Relaxed structures: P42/nmc Nb4O5(100) on Fm-3m CaS(100)

3 cells of Nb4O5(100) on 6 of CaS(100), with [01-1] along [011]; the film is strained by +3.5% and −2.1% in the plane and −0.3% along its normal. The learned potential PET-MAD placed the film on the substrate, for up to three pairs of terminations. DFT then relaxed up to 6 Å on each side of the interface, with the rest of the substrate held and the rest of the film rigid, and the same atoms of each slab alone.

The interface (42 Ca, 48 Nb, 60 O and 42 S atoms), relaxed in r2SCAN+rVV10:
192
Lattice="8.0386 0 0 0 12.0579 0 0 0 44.8" pbc="T T F"
S 2.013 2.008 6.77
S 6.032 2.008 6.77
S 2.013 6.027 6.77
S 6.032 6.027 6.77
S 2.013 10.046 6.77
S 6.032 10.046 6.77
Ca 0.003 4.017 6.851
Ca 4.023 4.017 6.851
Ca 0.003 8.036 6.851
Ca 4.023 8.036 6.851
Ca 0.003 12.055 6.851
Ca 4.023 12.055 6.851
S 0 -0.001 9.644
S 4.02 -0.001 9.644
Ca 2.012 2.009 9.61
Ca 6.031 2.009 9.61
S 0 4.019 9.644
S 4.02 4.019 9.644
Ca 2.012 6.028 9.61
Ca 6.031 6.028 9.61
S 0 8.038 9.644
S 4.02 8.038 9.644
Ca 2.012 10.047 9.61
Ca 6.031 10.047 9.61
Ca 0 0 12.467
Ca 4.019 0 12.467
S 2.01 2.01 12.467
S 6.029 2.01 12.467
Ca 0 4.019 12.467
Ca 4.019 4.019 12.467
S 2.01 6.029 12.467
S 6.029 6.029 12.467
Ca 0 8.039 12.467
Ca 4.019 8.039 12.467
S 2.01 10.048 12.467
S 6.029 10.048 12.467
S 0 0 15.309
S 4.019 0 15.309
Ca 2.01 2.01 15.309
Ca 6.029 2.01 15.309
S 0 4.019 15.309
S 4.019 4.019 15.309
Ca 2.01 6.029 15.309
Ca 6.029 6.029 15.309
S 0 8.039 15.309
S 4.019 8.039 15.309
Ca 2.01 10.048 15.309
Ca 6.029 10.048 15.309
Ca 0 0 18.151
Ca 4.019 0 18.151
S 2.01 2.01 18.151
S 6.029 2.01 18.151
Ca 0 4.019 18.151
Ca 4.019 4.019 18.151
S 2.01 6.029 18.151
S 6.029 6.029 18.151
Ca 0 8.039 18.151
Ca 4.019 8.039 18.151
S 2.01 10.048 18.151
S 6.029 10.048 18.151
Ca 2.008 6.018 20.915
S 8.033 8.055 20.945
S 4.058 0.035 20.998
Ca 1.955 1.995 21.008
Ca 6.065 2.031 21.027
S 3.99 3.971 20.965
S 8.029 4.038 21.017
Ca 5.994 6.024 21.015
S 4.028 8.053 20.993
Ca 6.026 10.032 20.966
Ca 2.055 10.08 20.993
S 8.021 12.034 20.98
S 2.015 5.966 23.641
Ca 3.812 3.879 23.736
Ca 0.332 8.056 23.697
Ca 4.071 0.14 23.835
S 5.8 6.015 23.846
S 2.156 10.174 23.791
Ca 7.999 11.934 23.789
S 6.155 2.015 23.937
Ca 4.033 8.029 23.882
S 1.795 1.97 24.017
Ca 7.833 4.29 23.97
S 6.146 9.888 24.111
O 0.871 7.855 25.852
O 4.021 0.204 26.061
O 6.89 4.316 26.143
Nb 2.278 6.241 26.116
Nb 7.835 2.237 26.232
Nb 4.888 5.149 26.236
Nb 1.93 0.801 26.339
Nb 7.076 8.821 26.36
Nb 5.059 10.391 26.372
O 4.297 3.289 27.447
O 6.541 1.455 27.542
Nb 2.266 3.648 27.485
O 1.565 11.203 27.497
O 1.209 5.461 27.642
O 6.88 7.213 27.636
Nb 4.751 7.556 27.551
O 3.772 9.502 27.576
Nb 7.574 11.637 27.609
O 2.745 7.307 28.013
Nb 4.579 1.225 28.117
O 2.501 1.548 28.139
O 0.268 3.215 28.069
Nb 7.27 5.164 28.119
O 7.823 9.558 28.144
O 5.553 11.359 28.149
O 5.165 5.565 28.226
Nb 1.831 9.175 28.172
O 2.664 4.301 29.42
O 8.001 0.317 29.452
Nb 7.031 2.36 29.466
Nb 4.837 3.955 29.472
Nb 1.63 6.37 29.497
Nb 7.479 7.953 29.507
O 5.278 8.328 29.468
Nb 4.326 10.394 29.488
Nb 2.175 11.999 29.485
Nb 4.558 1.165 30.84
Nb 1.866 9.193 30.828
O 2.457 1.464 30.898
O 0.159 3.217 30.904
Nb 7.237 5.158 30.861
O 5.139 5.474 30.904
O 2.839 7.242 30.894
O 7.799 9.508 30.896
O 5.514 11.265 30.9
O 6.52 1.421 31.381
O 4.237 3.166 31.38
Nb 2.129 3.492 31.442
O 1.161 5.44 31.381
O 6.916 7.185 31.38
Nb 4.809 7.511 31.442
O 3.841 9.46 31.381
O 1.557 11.204 31.38
Nb 7.489 11.531 31.442
O 4.01 0.293 32.794
Nb 1.862 0.682 32.794
Nb 7.701 2.34 32.794
O 6.689 4.312 32.794
Nb 4.541 4.701 32.794
Nb 2.342 6.359 32.794
O 1.331 8.332 32.794
Nb 7.221 8.721 32.794
Nb 5.022 10.379 32.794
Nb 2.115 3.475 34.087
Nb 4.795 7.494 34.087
Nb 7.474 11.513 34.087
O 6.542 1.433 34.229
O 4.233 3.187 34.222
O 1.183 5.453 34.229
O 6.913 7.207 34.222
O 3.862 9.472 34.229
O 1.554 11.226 34.222
O 2.466 1.467 34.667
O 0.147 3.241 34.685
O 5.146 5.487 34.667
O 2.827 7.26 34.685
O 7.825 9.506 34.667
O 5.506 11.279 34.685
Nb 4.57 1.175 34.759
Nb 7.25 5.195 34.759
Nb 1.891 9.214 34.759
O 0.005 0.361 36.019
O 2.685 4.38 36.019
O 5.364 8.399 36.019
Nb 4.849 3.991 36.142
Nb 7.529 8.011 36.142
Nb 2.17 12.03 36.142
Nb 7.016 2.385 36.168
Nb 1.657 6.404 36.168
Nb 4.337 10.424 36.168
Nb 4.559 1.192 37.366
O 2.368 1.527 37.441
Nb 7.239 5.211 37.366
O 5.048 5.546 37.441
Nb 1.88 9.23 37.366
O 7.727 9.565 37.441
O 0.141 3.237 37.548
O 2.821 7.256 37.548
O 5.5 11.276 37.548
Nb 2.115 3.521 37.614
Nb 4.795 7.54 37.614
Nb 7.474 11.559 37.614
O 6.592 1.296 37.933
O 1.233 5.316 37.933
O 3.913 9.335 37.933
O 4.064 3.177 37.95
O 6.744 7.196 37.95
O 1.384 11.215 37.95

The strained slab of P42/nmc Nb4O5(100) alone (48 Nb and 60 O atoms), relaxed in r2SCAN+rVV10:
108
Lattice="8.0386 0 0 0 12.0579 0 0 0 25.6" pbc="T T F"
O 6.556 3.764 6.326
O 1.197 7.783 6.326
O 3.876 11.803 6.326
Nb 7.926 2.856 7.397
Nb 2.567 6.876 7.397
Nb 5.245 10.896 7.397
Nb 2.658 0.714 7.468
Nb 5.338 4.733 7.468
Nb 8.018 8.753 7.468
O 4.455 3.343 8.525
Nb 2.379 3.757 8.517
O 7.134 7.363 8.525
Nb 5.058 7.777 8.517
O 1.775 11.382 8.525
Nb 7.738 11.796 8.517
O 6.869 1.694 8.689
O 1.51 5.713 8.689
O 4.19 9.733 8.689
Nb 4.855 1.326 9.245
O 2.754 1.732 9.214
Nb 7.534 5.346 9.245
O 5.434 5.751 9.214
Nb 2.175 9.365 9.245
O 0.075 9.77 9.214
O 0.509 3.447 9.285
O 3.189 7.466 9.285
O 5.868 11.485 9.285
O 0.231 0.472 10.476
O 2.911 4.491 10.476
O 5.59 8.511 10.476
Nb 2.409 0.137 10.553
Nb 7.277 2.509 10.604
Nb 5.088 4.157 10.553
Nb 1.918 6.528 10.604
Nb 7.768 8.176 10.553
Nb 4.597 10.548 10.604
Nb 4.787 1.327 11.932
Nb 7.467 5.346 11.932
Nb 2.108 9.365 11.932
O 2.702 1.648 11.964
O 0.409 3.421 11.985
O 5.381 5.667 11.964
O 3.089 7.44 11.985
O 0.022 9.686 11.964
O 5.768 11.46 11.985
O 6.774 1.604 12.454
O 4.491 3.349 12.453
Nb 2.383 3.675 12.515
O 1.415 5.624 12.454
O 7.17 7.369 12.453
Nb 5.063 7.695 12.515
O 4.095 9.643 12.454
O 1.811 11.388 12.453
Nb 7.742 11.714 12.515
O 4.264 0.476 13.867
Nb 2.116 0.866 13.867
Nb 7.955 2.523 13.868
O 6.944 4.496 13.867
Nb 4.795 4.885 13.867
Nb 2.596 6.543 13.868
O 1.585 8.515 13.867
Nb 7.475 8.904 13.867
Nb 5.276 10.562 13.868
Nb 2.369 3.658 15.16
Nb 5.048 7.677 15.16
Nb 7.728 11.697 15.16
O 6.796 1.617 15.302
O 4.487 3.371 15.295
O 1.437 5.636 15.302
O 7.167 7.39 15.295
O 4.116 9.655 15.302
O 1.808 11.409 15.295
O 2.72 1.651 15.741
O 5.4 5.67 15.741
O 0.041 9.689 15.741
Nb 4.824 1.359 15.832
O 0.401 3.424 15.759
Nb 7.504 5.378 15.832
O 3.081 7.443 15.759
Nb 2.144 9.397 15.832
O 5.76 11.462 15.759
O 0.259 0.544 17.092
O 2.939 4.563 17.092
O 5.618 8.583 17.092
Nb 2.424 0.155 17.215
Nb 7.271 2.568 17.241
Nb 5.103 4.175 17.215
Nb 1.911 6.587 17.241
Nb 7.783 8.194 17.215
Nb 4.591 10.607 17.241
Nb 4.813 1.375 18.439
Nb 7.493 5.394 18.439
Nb 2.134 9.413 18.439
O 2.622 1.71 18.514
O 5.302 5.729 18.514
O 7.981 9.749 18.514
O 0.395 3.42 18.621
O 3.075 7.44 18.621
O 5.754 11.459 18.621
Nb 2.369 3.704 18.687
Nb 5.048 7.723 18.687
Nb 7.728 11.743 18.687
O 6.846 1.48 19.006
O 4.318 3.36 19.023
O 1.487 5.499 19.006
O 6.997 7.379 19.023
O 4.167 9.518 19.006
O 1.638 11.398 19.023

The interface (42 Ca, 48 Nb, 60 O and 42 S atoms), relaxed in r2SCAN+rVV10:
192
Lattice="8.0386 0 0 0 12.0579 0 0 0 46.08" pbc="T T F"
S 2.013 2.008 7.109
S 6.032 2.008 7.109
S 2.013 6.027 7.109
S 6.032 6.027 7.109
S 2.013 10.046 7.109
S 6.032 10.046 7.109
Ca 0.003 4.017 7.191
Ca 4.023 4.017 7.191
Ca 0.003 8.036 7.191
Ca 4.023 8.036 7.191
Ca 0.003 12.055 7.191
Ca 4.023 12.055 7.191
Ca 2.012 2.009 9.949
Ca 6.031 2.009 9.949
Ca 2.012 6.028 9.949
Ca 6.031 6.028 9.949
Ca 2.012 10.047 9.949
Ca 6.031 10.047 9.949
S 0 -0.001 9.984
S 4.02 -0.001 9.984
S 0 4.019 9.984
S 4.02 4.019 9.984
S 0 8.038 9.984
S 4.02 8.038 9.984
Ca 0 0 12.807
Ca 4.019 0 12.807
S 2.01 2.01 12.807
S 6.029 2.01 12.807
Ca 0 4.019 12.807
Ca 4.019 4.019 12.807
S 2.01 6.029 12.807
S 6.029 6.029 12.807
Ca 0 8.039 12.807
Ca 4.019 8.039 12.807
S 2.01 10.048 12.807
S 6.029 10.048 12.807
S 0 0 15.649
S 4.019 0 15.649
Ca 2.01 2.01 15.649
Ca 6.029 2.01 15.649
S 0 4.019 15.649
S 4.019 4.019 15.649
Ca 2.01 6.029 15.649
Ca 6.029 6.029 15.649
S 0 8.039 15.649
S 4.019 8.039 15.649
Ca 2.01 10.048 15.649
Ca 6.029 10.048 15.649
Ca 0 0 18.491
Ca 4.019 0 18.491
S 2.01 2.01 18.491
S 6.029 2.01 18.491
Ca 0 4.019 18.491
Ca 4.019 4.019 18.491
S 2.01 6.029 18.491
S 6.029 6.029 18.491
Ca 0 8.039 18.491
Ca 4.019 8.039 18.491
S 2.01 10.048 18.491
S 6.029 10.048 18.491
S 0.066 0.051 21.325
Ca 2.07 2.044 21.34
Ca 5.988 1.991 21.294
S 8.005 3.995 21.321
Ca 1.967 6.039 21.348
Ca 6.036 6.049 21.324
S 4.022 8.029 21.302
S 0.019 8.061 21.328
Ca 2.041 10.044 21.311
Ca 6.075 10.103 21.285
S 4.01 0.011 21.363
S 4.027 4.068 21.388
Ca 4.296 8.139 24.031
S 6.169 10.235 23.963
Ca 0.123 0.111 24.146
Ca 7.953 3.852 24.058
S 5.981 1.915 24.183
S 2.104 2.127 24.158
S 1.61 6.005 24.241
S 5.985 6.077 24.158
S 2.234 9.857 24.198
Ca 7.969 8.171 24.279
Ca 3.902 0.028 24.367
Ca 4 4.232 24.386
O 7.989 1.135 26.441
O 4.999 3.467 26.519
O 7.741 7.475 26.482
O 5.139 9.203 26.484
O 2.768 5.09 26.568
O 2.365 11.496 26.553
Nb 5.99 1.538 26.697
Nb 0.728 5.597 26.696
Nb 3.158 9.569 26.745
O 4.081 1.21 26.961
O 0.852 3.624 26.95
Nb 5.71 7.212 27.042
O 3.502 7.559 26.96
Nb 3.01 3.136 27.108
O 6.858 5.279 27.069
O 1.311 9.3 27.145
O 6.204 11.646 27.076
Nb 0.318 11.234 27.161
Nb 2.779 0.4 28.348
Nb 0.632 2.006 28.321
O 6.472 2.35 28.347
Nb 5.512 4.425 28.329
Nb 3.368 6 28.344
Nb 5.928 10.004 28.334
O 1.157 6.366 28.361
Nb 0.033 8.404 28.371
O 3.735 10.339 28.397
Nb 3.012 3.174 29.722
Nb 5.669 7.197 29.731
Nb 0.314 11.242 29.721
O 3.984 1.23 29.811
O 0.906 3.505 29.797
O 6.666 5.261 29.819
O 3.574 7.531 29.802
O 1.26 9.281 29.814
O 6.25 11.532 29.8
O 0.005 1.203 30.247
O 4.993 3.469 30.233
O 2.707 5.207 30.256
O 7.649 7.476 30.258
O 5.344 9.225 30.265
O 2.289 11.522 30.255
Nb 5.938 1.494 30.38
Nb 0.589 5.508 30.385
Nb 3.233 9.531 30.39
Nb 3.468 0.345 31.69
O 2.456 2.317 31.689
Nb 0.308 2.706 31.689
Nb 6.147 4.364 31.69
O 5.135 6.337 31.689
Nb 2.987 6.726 31.689
Nb 0.788 8.384 31.69
O 7.815 10.356 31.689
Nb 5.667 10.745 31.689
Nb 5.932 1.499 33.04
Nb 0.573 5.519 33.04
Nb 3.252 9.538 33.04
O 0.002 1.171 33.101
O 4.965 3.448 33.103
O 2.682 5.191 33.101
O 7.644 7.467 33.103
O 5.361 9.21 33.101
O 2.285 11.487 33.103
O 3.956 1.225 33.573
Nb 2.992 3.168 33.645
O 0.888 3.493 33.572
O 6.636 5.245 33.573
Nb 5.672 7.188 33.645
O 3.567 7.513 33.572
O 1.276 9.264 33.573
Nb 0.313 11.207 33.645
O 6.247 11.532 33.572
Nb 2.768 0.328 34.965
Nb 0.577 1.963 34.969
Nb 5.448 4.348 34.965
Nb 3.257 5.982 34.969
Nb 0.089 8.367 34.965
Nb 5.936 10.002 34.969
O 6.396 2.235 35.083
O 1.038 6.255 35.083
O 3.717 10.274 35.083
Nb 2.976 3.172 36.244
Nb 5.656 7.191 36.244
Nb 0.297 11.21 36.244
O 0.883 3.581 36.318
O 3.563 7.6 36.318
O 6.242 11.619 36.318
O 3.986 1.277 36.385
O 6.666 5.296 36.385
O 1.307 9.315 36.385
O 8.033 1.183 36.895
O 4.978 3.466 36.899
O 2.674 5.202 36.895
O 7.658 7.485 36.899
O 5.354 9.222 36.895
O 2.299 11.504 36.899
Nb 5.977 1.585 37.05
Nb 0.618 5.604 37.05
Nb 3.298 9.623 37.05
Nb 0.588 2.667 38.115
Nb 3.268 6.687 38.115
Nb 5.947 10.706 38.115
Nb 3.442 0.467 38.163
Nb 6.122 4.486 38.163
Nb 0.762 8.506 38.163
O 2.039 1.588 38.966
O 4.719 5.607 38.966
O 7.399 9.626 38.966

The strained slab of P42/nmc Nb4O5(100) alone (48 Nb and 60 O atoms), relaxed in r2SCAN+rVV10:
108
Lattice="8.0386 0 0 0 12.0579 0 0 0 25.6" pbc="T T F"
O 7.9 1.281 6.471
O 5.122 3.386 6.52
O 2.541 5.301 6.471
O 7.802 7.405 6.52
O 5.22 9.32 6.47
O 2.443 11.424 6.52
Nb 5.989 1.618 6.861
Nb 0.63 5.638 6.861
Nb 3.31 9.657 6.861
O 4.021 1.329 7.059
Nb 3.029 3.281 7.128
O 6.701 5.349 7.059
Nb 5.709 7.301 7.128
O 1.342 9.368 7.059
Nb 0.349 11.32 7.128
O 0.859 3.659 7.151
O 3.539 7.679 7.151
O 6.218 11.698 7.151
Nb 2.794 0.446 8.357
Nb 0.647 2.036 8.38
Nb 5.473 4.465 8.357
Nb 3.326 6.055 8.38
Nb 0.114 8.485 8.357
Nb 6.006 10.074 8.38
O 6.469 2.352 8.5
O 1.11 6.372 8.5
O 3.79 10.391 8.5
O 3.981 1.282 9.841
Nb 3.036 3.242 9.76
O 6.66 5.301 9.841
Nb 5.715 7.262 9.76
O 1.301 9.321 9.841
Nb 0.356 11.281 9.76
O 0.934 3.529 9.861
O 3.614 7.549 9.861
O 6.293 11.568 9.861
O 0.027 1.23 10.314
O 5.001 3.512 10.301
O 2.707 5.249 10.314
O 7.681 7.531 10.301
O 5.386 9.269 10.314
O 2.321 11.551 10.3
Nb 5.943 1.516 10.453
Nb 0.584 5.535 10.453
Nb 3.264 9.554 10.453
Nb 3.489 0.384 11.74
O 2.477 2.356 11.739
Nb 0.329 2.745 11.74
Nb 6.168 4.403 11.74
O 5.157 6.375 11.739
Nb 3.009 6.764 11.74
Nb 0.809 8.422 11.74
O 7.836 10.395 11.739
Nb 5.688 10.784 11.74
Nb 5.953 1.538 13.091
Nb 0.594 5.557 13.091
Nb 3.274 9.577 13.091
O 0.024 1.21 13.152
O 4.986 3.487 13.154
O 2.703 5.229 13.152
O 7.665 7.506 13.154
O 5.383 9.249 13.152
O 2.306 11.525 13.154
O 3.977 1.264 13.624
O 0.909 3.532 13.623
O 6.657 5.283 13.624
O 3.588 7.551 13.623
O 1.298 9.303 13.624
O 6.268 11.571 13.623
Nb 3.014 3.207 13.696
Nb 5.693 7.227 13.696
Nb 0.334 11.246 13.696
Nb 2.79 0.367 15.016
Nb 0.599 2.002 15.02
Nb 5.469 4.386 15.016
Nb 3.278 6.021 15.02
Nb 0.11 8.406 15.016
Nb 5.958 10.041 15.02
O 6.418 2.274 15.134
O 1.059 6.293 15.134
O 3.738 10.313 15.134
Nb 2.998 3.211 16.295
Nb 5.677 7.23 16.295
Nb 0.318 11.249 16.295
O 4.008 1.316 16.436
O 0.904 3.619 16.369
O 6.687 5.335 16.436
O 3.584 7.639 16.369
O 1.328 9.354 16.436
O 6.263 11.658 16.369
O 0.016 1.222 16.946
O 4.999 3.505 16.95
O 2.695 5.241 16.946
O 7.679 7.524 16.95
O 5.375 9.26 16.946
O 2.32 11.543 16.95
Nb 5.999 1.623 17.101
Nb 0.64 5.643 17.101
Nb 3.319 9.662 17.101
Nb 3.463 0.506 18.214
Nb 0.61 2.706 18.166
Nb 6.143 4.525 18.214
Nb 3.289 6.725 18.166
Nb 0.784 8.545 18.214
Nb 5.969 10.745 18.166
O 2.061 1.627 19.017
O 4.74 5.646 19.017
O 7.42 9.665 19.017

The interface (42 Ca, 48 Nb, 60 O and 42 S atoms), relaxed in r2SCAN+rVV10:
192
Lattice="8.0386 0 0 0 12.0579 0 0 0 46.08" pbc="T T F"
S 2.013 2.008 6.821
S 6.032 2.008 6.821
S 2.013 6.027 6.821
S 6.032 6.027 6.821
S 2.013 10.046 6.821
S 6.032 10.046 6.821
Ca 0.003 4.017 6.902
Ca 4.023 4.017 6.902
Ca 0.003 8.036 6.902
Ca 4.023 8.036 6.902
Ca 0.003 12.055 6.902
Ca 4.023 12.055 6.902
S 0 -0.001 9.696
S 4.02 -0.001 9.696
Ca 2.012 2.009 9.661
Ca 6.031 2.009 9.661
S 0 4.019 9.696
S 4.02 4.019 9.696
Ca 2.012 6.028 9.661
Ca 6.031 6.028 9.661
S 0 8.038 9.696
S 4.02 8.038 9.696
Ca 2.012 10.047 9.661
Ca 6.031 10.047 9.661
Ca 0 0 12.518
Ca 4.019 0 12.518
S 2.01 2.01 12.518
S 6.029 2.01 12.518
Ca 0 4.019 12.518
Ca 4.019 4.019 12.518
S 2.01 6.029 12.518
S 6.029 6.029 12.518
Ca 0 8.039 12.518
Ca 4.019 8.039 12.518
S 2.01 10.048 12.518
S 6.029 10.048 12.518
S 0 0 15.36
S 4.019 0 15.36
Ca 2.01 2.01 15.36
Ca 6.029 2.01 15.36
S 0 4.019 15.36
S 4.019 4.019 15.36
Ca 2.01 6.029 15.36
Ca 6.029 6.029 15.36
S 0 8.039 15.36
S 4.019 8.039 15.36
Ca 2.01 10.048 15.36
Ca 6.029 10.048 15.36
Ca 0 0 18.203
Ca 4.019 0 18.203
S 2.01 2.01 18.203
S 6.029 2.01 18.203
Ca 0 4.019 18.203
Ca 4.019 4.019 18.203
S 2.01 6.029 18.203
S 6.029 6.029 18.203
Ca 0 8.039 18.203
Ca 4.019 8.039 18.203
S 2.01 10.048 18.203
S 6.029 10.048 18.203
Ca 2 1.976 20.983
Ca 6.012 1.986 21.05
S 3.999 4.012 21.024
Ca 6.047 6.07 21.046
S 3.991 8.034 21.018
Ca 5.997 10.035 21.013
S 8.004 12.039 20.981
S 4.035 0.013 21.052
S 8.036 4.033 21.058
Ca 1.993 6.027 21.066
S 0.037 8.051 21.149
Ca 2.037 10.084 21.055
Ca 4.063 3.894 23.733
Ca 7.991 12.008 23.694
S 1.809 1.985 23.756
S 5.953 6.119 23.802
Ca 3.941 8.115 23.824
S 2.052 10.204 23.84
S 6.049 1.979 23.918
Ca 7.894 4.112 23.931
S 6.022 9.962 23.897
S 2.129 5.876 24.177
Ca 0.216 8.102 24.191
Ca 4.005 0.136 24.503
O 3.221 7.955 26.012
O 3.234 1.625 26.234
O 0.331 3.688 26.162
Nb 1.272 1.972 26.273
O 0.141 9.421 26.321
Nb 3.877 6.019 26.403
Nb 6.317 10.045 26.394
O 5.376 11.741 26.43
O 5.657 5.402 26.614
O 0.227 6.439 27.602
Nb 0.816 10.751 27.635
Nb 6.531 0.62 27.708
Nb 1.208 4.503 27.696
Nb 3.935 8.497 27.675
O 2.769 10.3 27.739
O 5.532 2.334 27.776
Nb 3.452 2.767 27.781
Nb 6.363 6.713 27.819
Nb 1.036 1.634 29.04
O 0.06 3.651 29.107
Nb 3.637 5.684 29.074
O 0.411 9.399 29.104
O 3.135 1.331 29.172
O 5.747 5.379 29.18
O 2.759 7.689 29.157
Nb 6.359 9.722 29.15
O 5.46 11.696 29.153
O 7.119 1.417 29.637
O 1.695 5.453 29.624
Nb 3.443 11.342 29.644
O 1.364 11.667 29.568
Nb 6.119 3.332 29.67
O 4.037 3.681 29.653
Nb 0.78 7.373 29.703
O 6.718 7.699 29.68
O 4.449 9.442 29.677
Nb 5.911 0.518 31.044
Nb 3.723 2.149 31.048
O 1.548 2.534 30.992
Nb 0.545 4.511 31.028
O 4.245 6.564 31.009
Nb 3.228 8.542 31.042
Nb 1.045 10.191 31.026
O 6.94 10.62 31.017
Nb 6.39 6.163 31.059
O 7.096 1.409 32.445
Nb 6.132 3.359 32.384
O 4.023 3.686 32.445
O 1.737 5.428 32.445
Nb 0.773 7.378 32.384
O 6.702 7.706 32.445
O 4.416 9.447 32.445
Nb 3.453 11.398 32.384
O 1.343 11.725 32.445
O 3.136 1.363 32.928
O 0.061 3.638 32.93
O 5.816 5.383 32.928
O 2.74 7.657 32.93
O 0.457 9.402 32.928
O 5.42 11.676 32.93
Nb 1.029 1.689 32.99
Nb 3.708 5.709 32.99
Nb 6.388 9.728 32.99
Nb 6.606 0.529 34.33
O 5.587 2.502 34.335
Nb 3.448 2.899 34.335
Nb 1.247 4.549 34.33
O 0.228 6.521 34.335
Nb 6.128 6.918 34.335
Nb 3.926 8.568 34.33
O 2.907 10.541 34.335
Nb 0.769 10.937 34.335
O 3.125 1.357 35.721
Nb 1.05 1.73 35.694
O 0.05 3.624 35.705
O 5.805 5.376 35.721
Nb 3.73 5.749 35.694
O 2.73 7.643 35.705
O 0.446 9.396 35.721
Nb 6.409 9.769 35.694
O 5.409 11.662 35.705
O 7.088 1.409 36.22
O 4.023 3.682 36.248
O 1.729 5.428 36.22
O 6.703 7.701 36.248
O 4.409 9.447 36.22
O 1.344 11.72 36.248
Nb 6.136 3.377 36.285
Nb 0.777 7.396 36.285
Nb 3.457 11.416 36.285
Nb 6.017 0.503 37.64
Nb 0.658 4.523 37.64
Nb 3.338 8.542 37.64
Nb 3.663 2.251 37.653
O 1.681 2.758 37.658
Nb 6.343 6.27 37.653
O 4.361 6.777 37.658
Nb 0.984 10.29 37.653
O 7.04 10.796 37.658
Nb 6.051 3.112 38.932
Nb 0.692 7.131 38.932
Nb 3.372 11.15 38.932
O 6.823 1.394 39.187
O 4.189 3.27 39.249
O 1.464 5.413 39.187
O 6.868 7.289 39.249
O 4.143 9.433 39.187
O 1.509 11.309 39.249

The strained slab of P42/nmc Nb4O5(100) alone (48 Nb and 60 O atoms), relaxed in r2SCAN+rVV10:
108
Lattice="8.0386 0 0 0 12.0579 0 0 0 26.88" pbc="T T F"
O 2.947 1.759 6.881
O 5.627 5.778 6.881
O 0.268 9.798 6.881
O 0.145 3.704 7.035
O 2.825 7.724 7.035
O 5.505 11.743 7.035
Nb 1.061 2.021 7.158
Nb 3.741 6.04 7.158
Nb 6.42 10.059 7.158
Nb 6.398 0.582 8.491
O 5.421 2.338 8.505
Nb 3.367 2.78 8.471
Nb 1.038 4.601 8.491
O 0.062 6.358 8.505
Nb 6.046 6.799 8.471
Nb 3.718 8.621 8.491
O 2.741 10.377 8.505
Nb 0.687 10.818 8.471
Nb 0.96 1.683 9.793
Nb 3.64 5.702 9.793
Nb 6.319 9.721 9.793
O 3.072 1.363 9.906
O 8.036 3.662 9.913
O 5.751 5.382 9.907
O 2.677 7.681 9.913
O 0.392 9.401 9.907
O 5.356 11.701 9.913
O 7.04 1.443 10.421
Nb 6.042 3.341 10.428
O 3.971 3.686 10.39
O 1.681 5.462 10.421
Nb 0.683 7.36 10.428
O 6.651 7.705 10.39
O 4.36 9.482 10.421
Nb 3.362 11.379 10.428
O 1.292 11.724 10.39
Nb 5.854 0.515 11.801
Nb 3.653 2.176 11.795
O 1.506 2.57 11.773
Nb 0.495 4.535 11.801
Nb 6.332 6.195 11.795
O 4.185 6.59 11.773
Nb 3.174 8.554 11.801
Nb 0.973 10.214 11.795
O 6.865 10.609 11.773
Nb 6.068 3.383 13.145
Nb 0.709 7.402 13.145
Nb 3.389 11.421 13.145
O 7.032 1.432 13.206
O 3.959 3.71 13.207
O 1.673 5.452 13.206
O 6.639 7.729 13.207
O 4.353 9.471 13.206
O 1.28 11.749 13.207
O 3.072 1.387 13.69
O 8.035 3.661 13.691
O 5.752 5.406 13.69
O 2.676 7.681 13.691
O 0.393 9.426 13.69
O 5.356 11.7 13.691
Nb 0.965 1.713 13.751
Nb 3.645 5.732 13.751
Nb 6.324 9.752 13.751
Nb 6.542 0.553 15.091
O 5.523 2.526 15.096
Nb 3.384 2.922 15.096
Nb 1.183 4.572 15.091
O 0.164 6.545 15.096
Nb 6.064 6.942 15.096
Nb 3.863 8.592 15.091
O 2.843 10.564 15.096
Nb 0.705 10.961 15.096
O 3.062 1.381 16.482
Nb 0.987 1.754 16.455
O 8.025 3.647 16.466
O 5.741 5.4 16.482
Nb 3.666 5.773 16.455
O 2.666 7.667 16.466
O 0.382 9.419 16.482
Nb 6.346 9.792 16.455
O 5.346 11.686 16.466
O 7.025 1.432 16.981
Nb 6.073 3.401 17.046
O 3.96 3.705 17.009
O 1.665 5.452 16.981
Nb 0.714 7.42 17.046
O 6.639 7.725 17.009
O 4.345 9.471 16.981
Nb 3.393 11.439 17.046
O 1.28 11.744 17.009
Nb 5.954 0.527 18.401
Nb 3.599 2.275 18.414
O 1.617 2.781 18.419
Nb 0.594 4.546 18.401
Nb 6.279 6.294 18.414
O 4.297 6.801 18.419
Nb 3.274 8.566 18.401
Nb 0.92 10.313 18.414
O 6.976 10.82 18.419
Nb 5.988 3.135 19.693
Nb 0.628 7.155 19.693
Nb 3.308 11.174 19.693
O 6.759 1.418 19.949
O 1.4 5.437 19.949
O 4.08 9.456 19.949
O 4.125 3.294 20.01
O 6.805 7.313 20.01
O 1.446 11.332 20.01
